Relaxed point defects in Al2Si2O7 (C2/c)

Each is one defect in a periodic cell, named by the atoms that it adds and removes. Nearby atoms may have rearranged, and its site needn't be the most stable one. Unless it was free, the lattice is the bulk crystal's, which may come from another functional.

F in place of one O atom (Al16FO55Si16, charge -1), loosely relaxed in r2SCAN:
88
Lattice="-0.0093 -3.828 -8.7469 -6.9096 -7.6561 -0.0009 -10.3644 3.828 -0.0013" pbc="T T T"
F -6.83 -7.693 -8.692
Al -11.575 -7.1 -8.552
Al -8.116 -10.874 -8.522
Al -8.19 -3.265 -8.541
Al -5.007 -7.322 -8.44
O -16.783 -6.855 -7.875
O -12.691 -8.248 -7.825
O -9.918 -6.96 -7.77
O -9.245 -4.419 -7.776
O -2.257 -4.429 -7.807
O -6.516 -3.159 -7.823
O -13.519 -3.146 -7.838
O -8.835 -9.41 -7.571
O -12.328 -5.615 -7.566
O -8.902 -1.783 -7.575
O -5.486 -5.673 -7.537
Si -15.97 -5.647 -6.961
Si -12.741 -1.969 -6.996
Si -5.788 -1.938 -6.979
Si -9.269 -5.74 -6.89
O -11.253 -2.511 -6.582
O -4.288 -2.412 -6.585
O -14.608 -6.45 -6.432
O -7.785 -6.196 -6.426
Si -9.772 -1.974 -6.177
Si -2.797 -1.91 -6.18
Si -13.147 -5.815 -6.14
Si -6.271 -5.735 -6.096
O -3.21 -5.604 -5.569
O -6.629 -1.765 -5.564
O -6.588 -9.427 -5.543
O -10.129 -5.576 -5.489
O -9.719 -8.246 -5.293
O -12.386 -6.981 -5.263
O -13.192 -4.458 -5.301
O -6.204 -4.372 -5.287
O -9.005 -3.139 -5.296
O -2.111 -3.116 -5.302
O -9.827 -0.636 -5.336
O -5.564 -6.939 -5.231
Al -14.235 -3.273 -4.577
Al -7.331 -3.242 -4.581
Al -10.802 0.582 -4.583
Al -10.751 -7.097 -4.497
Al -6.445 -8.256 -4.168
Al -3.023 -4.389 -4.213
Al -6.413 -0.563 -4.202
Al -9.887 -4.385 -4.123
O -8.182 -4.575 -3.526
O -11.76 -0.668 -3.47
O -7.544 -7.118 -3.433
O -15.131 -4.536 -3.449
O -4.06 -3.253 -3.409
O -10.873 -3.162 -3.386
O -4.768 -0.726 -3.426
O -7.42 0.607 -3.399
O -7.186 -2.003 -3.253
O -14.019 -2.079 -3.22
O -10.616 1.764 -3.191
O -10.569 -5.884 -3.139
Si -7.514 -5.761 -2.608
Si -14.391 -5.705 -2.553
Si -10.955 -1.788 -2.581
Si -4.087 -1.931 -2.518
O -9.532 -1.002 -2.373
O -6.002 -5.311 -2.251
O -12.903 -5.197 -2.151
O -2.592 -1.397 -2.153
Si -8.14 -1.726 -1.935
Si -4.517 -5.782 -1.819
Si -1.093 -1.886 -1.768
Si -11.428 -5.743 -1.719
O -8.62 -3.092 -1.344
O -8.321 -5.863 -1.172
O -8.347 1.76 -1.155
O -4.95 -2.132 -1.131
O -11.753 -2.018 -1.146
O -14.858 -3.304 -0.987
O -3.894 -4.599 -0.871
O -7.326 -0.743 -0.896
O -0.341 -0.69 -0.905
O -4.604 0.532 -0.93
O -11.511 0.614 -0.895
O -10.71 -4.6 -0.806
Al -15.947 -4.381 -0.17
Al -8.915 -4.336 -0.189
Al -5.633 -0.67 -0.191
Al -12.58 -0.561 -0.161

F in place of one O atom (Al16FO55Si16, atomic moments summing to 0.6 μB), loosely relaxed in r2SCAN:
88
Lattice="-0.0093 -3.828 -8.7469 -6.9096 -7.6561 -0.0009 -10.3644 3.828 -0.0013" pbc="T T T"
Al -11.66 -7.089 -8.559
Al -4.761 -7.05 -8.604
Al -8.205 -3.256 -8.555
Al -8.156 -10.887 -8.538
F -6.203 -7.979 -8.352
O -12.713 -8.272 -7.838
O -10.001 -6.969 -7.802
O -16.833 -6.91 -7.837
O -9.273 -4.427 -7.831
O -2.294 -4.427 -7.81
O -13.473 -3.129 -7.833
O -6.539 -3.146 -7.81
O -8.876 -9.417 -7.576
O -12.387 -5.621 -7.579
O -5.421 -5.593 -7.572
O -8.902 -1.773 -7.577
Si -9.274 -5.757 -6.958
Si -12.721 -1.943 -6.963
Si -5.808 -1.938 -6.958
Si -16.027 -5.838 -6.853
O -7.769 -6.234 -6.578
O -11.24 -2.48 -6.564
O -4.309 -2.415 -6.56
O -14.62 -6.562 -6.412
Si -6.28 -5.746 -6.164
Si -9.753 -1.954 -6.17
Si -2.812 -1.93 -6.164
Si -13.181 -5.834 -6.144
O -3.208 -5.61 -5.551
O -6.644 -9.454 -5.519
O -10.095 -5.591 -5.533
O -6.645 -1.77 -5.543
O -9.705 -8.26 -5.285
O -12.395 -6.982 -5.281
O -5.579 -6.974 -5.318
O -13.261 -4.472 -5.327
O -6.276 -4.42 -5.291
O -9.008 -3.136 -5.301
O -2.114 -3.141 -5.297
O -9.803 -0.622 -5.309
Al -14.272 -3.268 -4.58
Al -7.341 -3.247 -4.563
Al -10.752 -7.087 -4.544
Al -10.822 0.561 -4.546
Al -6.477 -8.231 -4.177
Al -9.906 -4.386 -4.175
Al -3.024 -4.398 -4.192
Al -6.438 -0.561 -4.19
O -7.537 -7.058 -3.452
O -15.174 -4.511 -3.451
O -8.237 -4.518 -3.466
O -4.773 -0.684 -3.45
O -10.944 -3.204 -3.432
O -4.051 -3.223 -3.424
O -11.738 -0.681 -3.445
O -7.48 0.615 -3.439
O -10.591 -5.871 -3.191
O -14.067 -2.058 -3.215
O -7.161 -2.031 -3.212
O -10.614 1.771 -3.187
Si -14.434 -5.703 -2.585
Si -7.538 -5.721 -2.588
Si -10.987 -1.86 -2.582
Si -4.058 -1.875 -2.582
O -12.943 -5.186 -2.207
O -6.036 -5.248 -2.211
O -2.574 -1.367 -2.175
O -9.51 -1.278 -2.24
Si -11.462 -5.702 -1.793
Si -4.547 -5.729 -1.801
Si -1.087 -1.875 -1.77
Si -8.042 -1.838 -1.827
O -8.373 -5.872 -1.168
O -11.822 -2.035 -1.162
O -4.921 -2.015 -1.184
O -8.365 1.78 -1.168
O -8.161 -3.183 -1.009
O -10.751 -4.512 -0.913
O -3.863 -4.531 -0.891
O -14.892 -3.234 -0.938
O -7.296 -0.686 -0.917
O -0.35 -0.674 -0.91
O -11.496 0.621 -0.904
O -4.588 0.623 -0.927
Al -15.955 -4.387 -0.186
Al -9.085 -4.391 -0.195
Al -12.543 -0.568 -0.178
Al -5.628 -0.558 -0.194

F in place of one O atom (Al32FO111Si32, charge +1), loosely relaxed in r2SCAN:
176
Lattice="-3.4641 7.6561 -8.7473 -3.4641 -7.6561 -8.7473 -13.8192 0 -0.0017" pbc="T T T"
O -16.182 -0.598 -16.561
O -9.27 -0.607 -16.559
O -20.364 0.719 -16.616
O -13.455 0.682 -16.571
O -18.116 1.431 -15.334
O -11.24 1.394 -15.312
Si -13.203 -1.942 -14.911
Si -6.298 -1.929 -14.918
Si -16.605 1.902 -14.898
Si -9.75 1.887 -14.908
O -17.045 -1.769 -14.289
O -10.135 -1.777 -14.284
O -13.582 2.051 -14.291
O -6.688 2.067 -14.282
O -6.312 -0.55 -14.102
O -13.213 -0.609 -14.043
O -15.932 0.687 -14.037
O -9.031 0.685 -14.037
Al -17.732 -3.254 -13.31
Al -10.82 -3.267 -13.307
Al -14.258 0.569 -13.309
Al -7.389 0.552 -13.274
Al -16.844 -0.575 -12.924
Al -9.944 -0.577 -12.925
Al -13.381 3.255 -12.931
Al -6.479 3.263 -12.898
O -18.642 -4.507 -12.196
O -11.73 -4.521 -12.195
O -14.437 -3.232 -12.172
O -7.548 -3.232 -12.195
O -15.175 -0.685 -12.206
O -8.263 -0.703 -12.196
O -17.903 0.606 -12.207
O -10.985 0.601 -12.187
O -18.629 3.138 -12.199
O -11.718 3.136 -12.195
O -14.443 4.427 -12.205
O -7.527 4.446 -12.194
O -17.528 -2.062 -11.939
O -10.622 -2.063 -11.946
O -14.072 1.77 -11.948
O -7.169 1.774 -11.943
Si -14.444 -1.875 -11.347
Si -7.557 -1.909 -11.316
Si -17.91 1.934 -11.328
Si -11.004 1.936 -11.323
O -16.441 -5.216 -10.892
O -9.523 -5.229 -10.925
O -12.958 -1.377 -10.942
O -6.055 -1.432 -10.92
O -16.416 2.431 -10.939
O -9.509 2.433 -10.929
Si -14.943 -5.728 -10.538
Si -8.026 -5.722 -10.538
Si -11.47 -1.884 -10.538
Si -4.556 -1.91 -10.523
Si -14.92 1.94 -10.539
Si -8.02 1.936 -10.525
Si -11.471 5.763 -10.538
Si -4.573 5.764 -10.536
O -11.874 -5.887 -9.918
O -4.965 -5.883 -9.924
O -8.409 -2.061 -9.91
O -15.292 -2.034 -9.93
O -11.851 1.771 -9.912
O -4.939 1.769 -9.917
O -15.312 5.586 -9.932
O -8.399 5.598 -9.912
O -7.312 -4.515 -9.672
O -11.517 -3.221 -9.675
O -10.753 -0.692 -9.662
O -3.846 -0.694 -9.668
O -14.945 0.605 -9.673
O -8.03 0.597 -9.67
O -14.205 3.139 -9.667
O -7.296 3.137 -9.666
O -11.487 4.432 -9.669
O -4.585 4.43 -9.672
O -14.263 -4.538 -9.597
O -4.549 -3.241 -9.637
Al -15.996 7.053 -8.978
Al -12.531 -4.414 -8.932
Al -5.657 -4.401 -8.937
Al -16.007 -0.558 -8.94
Al -9.088 -0.57 -8.928
Al -12.537 3.258 -8.933
Al -5.631 3.254 -8.929
Al -9.085 7.083 -8.934
Al -11.653 -7.1 -8.561
Al -4.783 -7.092 -8.577
Al -8.218 -3.263 -8.551
Al -15.038 -3.186 -8.594
Al -11.66 0.568 -8.554
Al -4.752 0.567 -8.552
Al -15.112 4.389 -8.561
Al -8.207 4.392 -8.552
F -16.143 -4.482 -7.752
O -9.269 -4.438 -7.821
O -13.441 -3.149 -7.8
O -6.545 -3.148 -7.826
O -12.715 -0.614 -7.823
O -5.788 -0.619 -7.815
O -16.897 0.674 -7.818
O -9.995 0.684 -7.819
O -16.165 3.221 -7.816
O -9.257 3.217 -7.815
O -13.451 4.518 -7.822
O -6.537 4.511 -7.821
O -12.324 -5.598 -7.57
O -5.426 -5.602 -7.573
O -15.838 -1.839 -7.601
O -8.891 -1.776 -7.57
O -5.438 2.046 -7.572
O -12.349 2.053 -7.573
O -15.812 5.891 -7.587
O -8.893 5.878 -7.575
Si -9.274 -5.772 -6.957
Si -5.823 -1.954 -6.953
Si -16.179 1.884 -6.955
Si -9.273 1.883 -6.95
Si -12.731 5.718 -6.954
Si -16.181 -5.928 -6.851
Si -12.713 -1.934 -6.94
Si -5.827 5.712 -6.949
O -4.327 -2.472 -6.566
O -14.687 1.385 -6.558
O -7.78 1.384 -6.557
O -11.238 5.225 -6.554
O -11.227 -2.439 -6.55
O -4.328 5.231 -6.55
Si -2.846 -1.955 -6.154
Si -9.73 -1.942 -6.155
Si -13.195 1.888 -6.161
Si -6.288 1.882 -6.16
O -13.582 -1.773 -5.543
O -6.658 -1.781 -5.539
O -10.12 2.049 -5.536
O -3.206 2.049 -5.542
O -13.203 -4.425 -5.292
O -6.292 -4.437 -5.296
O -2.108 -3.174 -5.325
O -9.012 -3.145 -5.293
O -9.754 -0.609 -5.289
O -2.853 -0.619 -5.304
O -12.475 0.686 -5.293
O -5.566 0.682 -5.295
O -13.219 3.221 -5.293
O -6.303 3.217 -5.296
O -9.025 4.514 -5.291
O -2.122 4.539 -5.284
Al -14.26 -3.255 -4.556
Al -7.347 -3.266 -4.556
Al -10.807 0.566 -4.559
Al -3.902 0.568 -4.56
Al -13.382 -0.566 -4.183
Al -6.477 -0.571 -4.182
Al -9.927 3.26 -4.186
Al -3.028 3.257 -4.184
O -11.717 -0.689 -3.447
O -4.807 -0.685 -3.45
O -14.429 0.611 -3.447
O -7.533 0.599 -3.446
O -7.157 -2.058 -3.2
O -14.082 -2.049 -3.203
O -10.628 1.78 -3.193
O -3.713 1.772 -3.201
Si -10.991 -1.897 -2.593
Si -4.092 -1.879 -2.574
Si -14.465 1.944 -2.584
Si -7.55 1.933 -2.582
O -9.503 -1.399 -2.185
O -2.597 -1.384 -2.18
O -7.29 -0.691 -0.921
O -0.39 -0.687 -0.92
O -11.484 0.595 -0.925
O -4.568 0.601 -0.922
